Relaxed structures: P42/nmc HfO2(100) on Ia-3 Lu2O3(110)

4 cells of HfO2(100) on 1 of Lu2O3(110), with [021] along [1-1-1]; the film is strained by +1.6% and −0.6% in the plane and −0.7% along its normal. The learned potential PET-MAD placed the film on the substrate, for up to three pairs of terminations. DFT then relaxed up to 6 Å on each side of the interface, with the rest of the substrate held and the rest of the film rigid, and the same atoms of each slab alone.

The interface (44 Hf, 40 Lu and 148 O atoms), relaxed in r2SCAN+rVV10:
232
Lattice="8.8676 0 0 -2.9559 8.3605 0 0 0 50.4" pbc="T T F"
O 4.967 0.748 7.082
O 5.231 7.742 7.084
Lu 1.667 4.94 7.155
O 3.803 4.956 7.16
Lu 4.214 2.812 7.347
O -0.438 5.33 7.25
O 1.951 2.932 7.424
Lu -1.708 7.018 7.368
Lu 7.052 1.133 7.528
O 6.278 3.157 7.475
Lu 4.241 6.384 8.661
O -0.742 8.266 8.692
O 1.949 6.173 8.822
Lu -1.437 4.136 8.913
O -0.464 2.188 8.977
Lu 1.444 8.334 8.996
O 6.373 6.112 9.091
Lu 1.635 1.945 9.294
O 3.904 2.103 9.337
O 6.568 0.085 9.353
O 6.369 3.146 10.703
O 3.954 5.439 10.675
Lu -1.287 7.152 10.655
O -0.446 5.077 10.796
Lu 7.564 1.327 10.866
Lu 1.678 5.506 10.888
O 1.973 3.367 10.956
O 0.807 7.6 11.039
O 0.82 0.745 11.053
Lu 4.249 3.291 11.104
O 3.788 8.356 12.377
Lu 7.194 4.319 12.457
O -2.252 6.504 12.462
O 3.659 1.77 12.612
Lu 1.478 2.09 12.697
Lu 4.434 6.27 12.697
O -0.704 2.41 12.782
O 2.252 6.037 12.932
Lu 1.674 8.222 12.937
O 5.079 4.185 13.017
Lu 7.586 0.906 14.267
O 2.123 3.41 14.343
O 0.971 0.819 14.428
O -0.832 4.946 14.351
Lu 4.238 2.858 14.507
Lu -1.674 7.038 14.507
O 0.449 7.459 14.586
O 5.463 1.048 14.671
Lu 1.282 5.364 14.747
O 4.941 7.134 14.663
O 5.208 4.094 15.997
O 7.896 2.046 16.082
Lu 1.282 2.229 16.077
O 2.507 6.411 16.232
Lu 4.434 0 16.317
Lu -1.478 4.18 16.317
O 3.405 1.95 16.402
O 0.703 4.267 16.637
Lu 4.63 6.132 16.557
O -1.985 6.315 16.552
Lu 4.63 2.997 17.887
O 5.463 0.901 18.048
O 0.971 1.226 17.971
O 0.449 7.312 17.963
Lu 7.586 1.322 18.127
Lu 1.674 5.503 18.127
O 4.941 7.541 18.206
O 6.744 3.414 18.283
O 3.788 4.951 18.291
Lu -1.674 7.454 18.367
O 0.848 4.186 19.621
Lu 4.224 0.139 19.711
O 3.645 2.32 19.687
Lu 1.469 2.1 19.92
O 6.619 5.944 19.853
Lu 4.433 6.262 19.964
O 2.258 6.598 20.035
O 8.165 1.854 20.158
Lu -1.265 4.035 20.16
O 2.112 0.007 20.271
Lu 1.693 5.115 21.544
O 4.98 0.757 21.642
O 5.092 7.558 21.614
Lu 4.213 2.873 21.714
O 3.912 5.015 21.71
Lu -1.669 7.006 21.728
O 6.353 3.252 21.787
Lu 7.126 1.138 21.933
O 1.936 2.963 21.877
O -0.427 5.204 21.887
O -0.783 8.214 23.345
O -0.537 2.086 23.515
Lu -1.427 4.099 23.499
O 1.954 6.175 23.497
Lu 4.261 6.422 23.467
O 6.422 6.026 23.576
O 6.567 0.113 23.736
Lu 1.59 1.925 23.734
O 3.846 2.239 23.739
Lu 4.418 0.051 23.767
Hf -1.552 7.174 25.101
O 6.461 3.147 25.17
O -0.541 5.071 25.205
O 3.76 5.071 25.183
O 1.88 3.266 25.328
Hf 7.435 1.045 25.402
O 5.119 7.305 25.354
O 0.836 0.812 25.518
Hf 4.462 3.157 25.487
Hf 1.584 5.37 25.47
O 0.547 7.331 25.527
O 5.163 1.024 25.634
O -0.634 2.385 26.989
O -1.931 6.504 27.022
O 2.473 6.482 27.006
Hf -1.364 4.316 27.084
Hf 4.575 6.361 27.104
O 6.934 0.17 27.233
Hf 1.475 2.152 27.167
O 3.673 2.52 27.174
O 5.396 4.436 27.174
O 0.844 4.498 27.249
Hf 1.467 8.349 27.216
O 2.469 0.386 27.525
O 0.551 0.938 28.921
O 5.055 0.961 28.929
O 6.557 3.002 28.941
O -0.933 5.124 28.931
O 3.589 5.1 28.941
O 5.19 7.071 28.918
Hf -1.433 7.387 28.899
Hf 7.395 1.147 28.959
O 2.058 3.029 28.977
Hf 4.488 3.228 28.957
Hf 1.552 5.248 28.995
O 0.692 7.111 28.951
Hf 4.463 0.06 30.718
O 2.396 0.273 30.717
O 6.824 0.264 30.717
Hf 1.507 2.15 30.718
O -0.56 2.363 30.717
O 3.868 2.354 30.717
Hf -1.449 4.24 30.718
O 0.912 4.444 30.717
O 5.352 4.453 30.717
Hf 4.463 6.33 30.718
O -2.044 6.534 30.717
O 2.396 6.543 30.717
O 0.63 0.904 32.488
O 5.072 0.911 32.488
Hf 7.429 1.117 32.488
O 2.116 3.002 32.488
O 6.541 2.994 32.488
Hf 4.473 3.207 32.488
O -0.84 5.092 32.488
O 3.586 5.085 32.488
Hf 1.517 5.298 32.488
O 0.63 7.175 32.488
O 5.072 7.182 32.488
Hf -1.438 7.388 32.488
Hf 4.463 0.06 34.258
O 2.396 0.273 34.258
O 6.824 0.264 34.258
Hf 1.507 2.15 34.258
O -0.56 2.363 34.258
O 3.868 2.354 34.258
Hf -1.449 4.24 34.258
O 0.912 4.444 34.258
O 5.352 4.453 34.258
Hf 4.463 6.33 34.258
O -2.044 6.534 34.258
O 2.396 6.543 34.258
O 0.63 0.904 36.028
O 5.072 0.911 36.029
Hf 7.429 1.117 36.029
O 2.116 3.002 36.029
O 6.541 2.994 36.028
Hf 4.473 3.207 36.029
O -0.84 5.092 36.029
O 3.586 5.085 36.028
Hf 1.517 5.298 36.029
O 0.63 7.175 36.028
O 5.072 7.182 36.029
Hf -1.438 7.388 36.029
Hf 4.463 0.06 37.799
O 2.396 0.273 37.799
O 6.824 0.264 37.799
Hf 1.507 2.15 37.799
O -0.56 2.363 37.799
O 3.868 2.354 37.799
Hf -1.449 4.24 37.799
O 0.912 4.444 37.799
O 5.352 4.453 37.799
Hf 4.463 6.33 37.799
O -2.044 6.534 37.799
O 2.396 6.543 37.799
O 0.598 0.869 39.46
Hf 7.452 1.161 39.469
O 6.51 2.959 39.46
Hf 4.496 3.252 39.469
O 3.554 5.049 39.46
Hf 1.54 5.342 39.469
O 0.598 7.139 39.46
Hf -1.416 7.432 39.469
O 5.05 0.877 39.623
O 2.094 2.967 39.623
O -0.862 5.058 39.623
O 5.05 7.148 39.623
O 6.956 0.444 41.376
O 2.546 0.481 41.398
O 4 2.534 41.376
O -0.41 2.571 41.398
O 1.044 4.624 41.376
O 5.502 4.661 41.398
O -1.912 6.714 41.376
O 2.546 6.751 41.398
Hf 4.702 0.393 41.648
Hf 1.746 2.483 41.648
Hf -1.21 4.573 41.648
Hf 4.702 6.663 41.648
Hf 7.684 1.481 42.919
Hf 4.729 3.571 42.919
Hf 1.773 5.661 42.919
Hf -1.183 7.751 42.919
O 0.944 1.349 43.239
O 5.464 1.468 43.185
O 6.856 3.44 43.239
O 2.508 3.558 43.185
O 3.9 5.53 43.239
O -0.448 5.648 43.185
O 0.944 7.62 43.239
O 5.464 7.738 43.185

The strained slab of P42/nmc HfO2(100) alone (44 Hf and 88 O atoms), relaxed in r2SCAN+rVV10:
132
Lattice="8.8676 0 0 -2.9559 8.3605 0 0 0 32" pbc="T T F"
O 0.941 1.351 7.037
O 6.858 3.438 7.037
O 3.897 5.531 7.038
O 0.946 7.619 7.037
O 5.458 1.47 7.084
O 2.51 3.556 7.084
O -0.454 5.65 7.083
O 5.465 7.736 7.085
Hf 7.686 1.479 7.352
Hf 4.727 3.564 7.352
Hf 1.774 5.66 7.351
Hf -1.185 7.745 7.352
Hf 4.697 0.389 8.621
Hf 1.742 2.478 8.621
Hf -1.214 4.569 8.62
Hf 4.698 6.658 8.621
O 6.948 0.435 8.883
O 2.541 0.474 8.871
O 3.993 2.525 8.886
O -0.415 2.563 8.876
O 1.037 4.616 8.882
O 5.497 4.654 8.871
O -1.919 6.705 8.886
O 2.541 6.744 8.875
O 5.052 0.885 10.642
O 2.095 2.977 10.642
O -0.859 5.065 10.641
O 5.051 7.157 10.642
O 0.604 0.871 10.798
Hf 7.455 1.157 10.787
O 6.516 2.962 10.798
Hf 4.5 3.247 10.789
O 3.56 5.051 10.797
Hf 1.544 5.337 10.787
O 0.604 7.142 10.797
Hf -1.412 7.427 10.788
Hf 4.462 0.056 12.46
O 2.395 0.268 12.46
O 6.823 0.259 12.46
Hf 1.506 2.146 12.46
O 3.867 2.349 12.46
O -0.561 2.358 12.46
Hf -1.45 4.236 12.46
O 0.911 4.439 12.46
O 5.351 4.449 12.46
Hf 4.462 6.326 12.46
O -2.045 6.53 12.46
O 2.395 6.539 12.46
O 0.629 0.9 14.23
O 5.071 0.907 14.23
Hf 7.428 1.113 14.231
O 2.115 2.997 14.23
O 6.54 2.99 14.23
Hf 4.473 3.203 14.231
O -0.841 5.088 14.23
O 3.585 5.08 14.23
Hf 1.517 5.293 14.231
O 0.629 7.17 14.23
O 5.071 7.178 14.23
Hf -1.439 7.384 14.231
Hf 4.462 0.056 16.001
O 2.395 0.268 16.001
O 6.823 0.259 16.001
Hf 1.506 2.146 16.001
O 3.867 2.349 16.001
O -0.561 2.358 16.001
Hf -1.45 4.236 16.001
O 0.911 4.439 16.001
O 5.351 4.449 16.001
Hf 4.462 6.326 16.001
O -2.045 6.53 16.001
O 2.395 6.539 16.001
O 0.629 0.9 17.771
O 5.071 0.907 17.771
Hf 7.428 1.113 17.772
O 2.115 2.997 17.771
O 6.54 2.99 17.771
Hf 4.473 3.203 17.772
O -0.841 5.088 17.771
O 3.585 5.08 17.771
Hf 1.517 5.293 17.772
O 0.629 7.17 17.771
O 5.071 7.178 17.771
Hf -1.439 7.384 17.772
Hf 4.462 0.056 19.542
O 2.395 0.268 19.541
O 6.823 0.259 19.542
Hf 1.506 2.146 19.542
O 3.867 2.349 19.542
O -0.561 2.358 19.541
Hf -1.45 4.236 19.542
O 0.911 4.439 19.542
O 5.351 4.449 19.541
Hf 4.462 6.326 19.542
O -2.045 6.53 19.542
O 2.395 6.539 19.541
O 0.597 0.864 21.202
Hf 7.451 1.157 21.211
O 6.509 2.955 21.202
Hf 4.495 3.247 21.211
O 3.553 5.045 21.202
Hf 1.539 5.338 21.211
O 0.597 7.135 21.202
Hf -1.417 7.428 21.211
O 5.049 0.873 21.366
O 2.093 2.963 21.366
O -0.863 5.053 21.366
O 5.049 7.144 21.366
O 6.955 0.44 23.118
O 2.545 0.477 23.141
O 3.999 2.53 23.118
O -0.411 2.567 23.141
O 1.043 4.62 23.118
O 5.501 4.657 23.141
O -1.913 6.71 23.118
O 2.545 6.747 23.141
Hf 4.701 0.389 23.39
Hf 1.745 2.479 23.39
Hf -1.211 4.569 23.39
Hf 4.701 6.659 23.39
Hf 7.683 1.476 24.662
Hf 4.728 3.567 24.662
Hf 1.772 5.657 24.662
Hf -1.184 7.747 24.662
O 5.463 1.464 24.927
O 2.507 3.554 24.927
O -0.449 5.644 24.927
O 5.463 7.734 24.927
O 0.943 1.345 24.982
O 6.855 3.435 24.982
O 3.899 5.526 24.982
O 0.943 7.616 24.982

The interface (44 Hf, 40 Lu and 148 O atoms), relaxed in r2SCAN+rVV10:
232
Lattice="8.8676 0 0 -2.9559 8.3605 0 0 0 50.4" pbc="T T F"
O 0.826 4.126 7.011
O 3.718 2.289 7.095
Lu 4.181 0.213 7.241
O 6.438 5.718 7.233
O 2.374 6.754 7.252
Lu 1.488 2.146 7.415
Lu 4.46 6.322 7.452
O 2.187 0.006 7.635
O 8.203 1.874 7.602
Lu -1.201 4.028 7.593
Lu 1.667 5.172 8.683
O 5.077 0.771 9.022
O 3.911 5.049 8.994
Lu -1.661 7.018 9.013
O 5.08 7.588 8.965
Lu 4.254 2.891 9.098
O -0.438 5.22 9.25
O 1.996 2.998 9.293
O 6.369 3.281 9.261
Lu 7.225 1.225 9.357
O -0.718 8.261 10.613
O 1.968 6.208 10.691
Lu 4.228 6.411 10.74
O -0.435 2.232 10.885
Lu -1.466 4.191 10.957
O 6.359 6.129 11.032
Lu 1.472 8.357 10.972
Lu 1.685 1.959 11.185
O 3.935 2.155 11.191
O 6.63 0.071 11.297
Lu -1.282 7.177 12.543
O 6.361 3.132 12.619
O 3.927 5.407 12.627
O -0.449 5.082 12.704
Lu 7.586 1.322 12.783
Lu 1.674 5.503 12.783
O 0.832 0.77 12.947
O 1.985 3.361 12.862
O 0.832 7.595 12.939
Lu 4.238 3.274 13.023
O 3.788 8.356 14.273
Lu 7.194 4.319 14.353
O -2.252 6.504 14.358
O 3.659 1.77 14.508
Lu 1.478 2.09 14.593
Lu 4.434 6.27 14.593
O -0.704 2.41 14.678
O 2.252 6.037 14.828
Lu 1.674 8.222 14.833
O 5.079 4.185 14.913
Lu 7.586 0.906 16.163
O 2.123 3.41 16.239
O -0.832 4.946 16.247
O 0.971 0.819 16.324
Lu 4.238 2.858 16.403
Lu -1.674 7.038 16.403
O 0.449 7.459 16.482
O 5.463 1.048 16.567
Lu 1.282 5.364 16.643
O 4.941 7.134 16.559
O 5.208 4.094 17.893
O 7.896 2.046 17.978
Lu 1.282 2.229 17.973
O 2.507 6.411 18.128
Lu 4.434 0 18.213
Lu -1.478 4.18 18.213
O 3.405 1.95 18.298
O -1.985 6.315 18.448
O 0.703 4.267 18.533
Lu 4.63 6.132 18.453
O 0.981 1.208 19.838
Lu 4.64 2.987 19.782
O 0.449 7.327 19.872
O 5.467 0.891 19.952
Lu 7.595 1.308 20.001
Lu 1.664 5.515 20.041
O 4.928 7.533 20.106
O 6.752 3.397 20.168
O 3.77 4.939 20.176
Lu -1.68 7.443 20.259
O 0.832 4.178 21.54
Lu 4.243 0.143 21.616
O 3.742 2.347 21.635
O 6.588 5.943 21.72
Lu 1.538 2.106 21.766
Lu 4.395 6.241 21.817
O 2.214 6.587 21.946
O 8.213 1.803 22.029
Lu -1.271 4.037 22.038
O 2.133 0.032 22.139
Lu 1.572 5.03 23.517
O 5.064 7.441 23.516
O 5.032 0.752 23.595
O 3.822 5.048 23.561
Lu -1.665 7.111 23.628
O 2.031 2.866 23.722
O 6.557 3.208 23.74
O -0.566 5.297 23.732
Lu 7.206 1.047 23.781
Lu 4.319 2.924 23.764
O 1.985 6.295 25.214
Hf 4.339 6.175 25.273
O -0.76 8.222 25.304
O -0.493 1.73 25.361
Hf -1.51 4.298 25.443
O 6.431 6.146 25.44
Hf 4.546 0.034 25.584
O 3.664 1.926 25.571
Hf 1.562 2.226 25.647
O 0.627 4.039 25.63
O 5.043 4.11 25.599
O 3.649 8.195 25.601
O 3.659 5.668 27.145
Hf 7.523 1.02 27.209
O 5.374 1.204 27.243
Hf 4.514 3.072 27.235
O 6.92 3.23 27.165
O 2.444 3.388 27.231
Hf 1.484 5.308 27.164
O -0.658 5.478 27.192
Hf -1.427 7.385 27.171
O 0.988 1.215 27.316
O 0.901 7.475 27.255
O 5.431 7.545 27.39
O 0.625 4 28.944
O 3.586 1.877 29.019
O 8.046 1.892 29.022
O 5.049 4.011 28.954
Hf -1.44 4.193 28.988
O 2.067 6.085 29.028
Hf 4.47 6.301 28.971
O -0.818 8.124 29.009
O 3.577 8.169 29.031
Hf 1.52 8.343 29.045
Hf 1.52 2.127 29.063
O 6.528 6.027 29.079
Hf 7.416 1.039 30.778
O 0.909 1.243 30.778
O 5.349 1.252 30.778
Hf 4.46 3.129 30.778
O 2.393 3.342 30.778
O 6.821 3.333 30.778
Hf 1.504 5.22 30.778
O -0.563 5.432 30.778
O 3.865 5.423 30.778
Hf -1.452 7.31 30.778
O 0.909 7.513 30.778
O 5.349 7.522 30.778
Hf 4.471 0.006 32.549
O 3.583 1.883 32.548
O 8.025 1.891 32.549
Hf 1.515 2.096 32.549
O 0.627 3.974 32.548
O 5.069 3.981 32.549
Hf -1.441 4.187 32.549
O 2.113 6.071 32.549
O 6.538 6.064 32.548
Hf 4.471 6.277 32.549
O -0.843 8.161 32.549
O 3.583 8.154 32.548
Hf 7.416 1.039 34.319
O 0.909 1.243 34.319
O 5.349 1.252 34.319
Hf 4.46 3.129 34.319
O 2.393 3.342 34.319
O 6.821 3.333 34.319
Hf 1.504 5.22 34.319
O -0.563 5.432 34.319
O 3.865 5.423 34.319
Hf -1.452 7.31 34.319
O 0.909 7.513 34.319
O 5.349 7.522 34.319
Hf 4.471 0.006 36.09
O 3.583 1.883 36.089
O 8.025 1.891 36.089
Hf 1.515 2.096 36.09
O 0.627 3.974 36.089
O 5.069 3.981 36.089
Hf -1.441 4.187 36.09
O 2.113 6.071 36.089
O 6.538 6.064 36.089
Hf 4.471 6.277 36.09
O -0.843 8.161 36.089
O 3.583 8.154 36.089
Hf 7.416 1.039 37.86
O 0.909 1.243 37.86
O 5.349 1.252 37.86
Hf 4.46 3.129 37.86
O 2.393 3.342 37.86
O 6.821 3.333 37.86
Hf 1.504 5.22 37.86
O -0.563 5.432 37.86
O 3.865 5.423 37.86
Hf -1.452 7.31 37.86
O 0.909 7.513 37.86
O 5.349 7.522 37.86
Hf 4.493 0.051 39.529
O 3.551 1.848 39.52
Hf 1.537 2.141 39.529
O 0.595 3.938 39.52
Hf -1.419 4.231 39.529
O 6.507 6.028 39.52
Hf 4.493 6.321 39.529
O 3.551 8.118 39.52
O 8.003 1.857 39.684
O 5.047 3.947 39.684
O 2.091 6.037 39.684
O -0.865 8.127 39.684
O 1.041 1.423 41.437
O 6.953 3.513 41.437
O 3.997 5.603 41.437
O 1.041 7.693 41.437
O 5.499 1.46 41.459
O 2.543 3.55 41.459
O -0.413 5.64 41.459
O 5.499 7.73 41.459
Hf 7.655 1.372 41.708
Hf 4.699 3.462 41.708
Hf 1.743 5.552 41.708
Hf -1.213 7.642 41.708
Hf 4.725 0.37 42.98
Hf 1.77 2.46 42.98
Hf -1.186 4.55 42.98
Hf 4.725 6.64 42.98
O 2.505 0.357 43.246
O -0.451 2.447 43.246
O 5.461 4.537 43.246
O 2.505 6.627 43.246
O 6.853 0.238 43.3
O 3.897 2.329 43.3
O 0.941 4.419 43.3
O -2.015 6.509 43.3
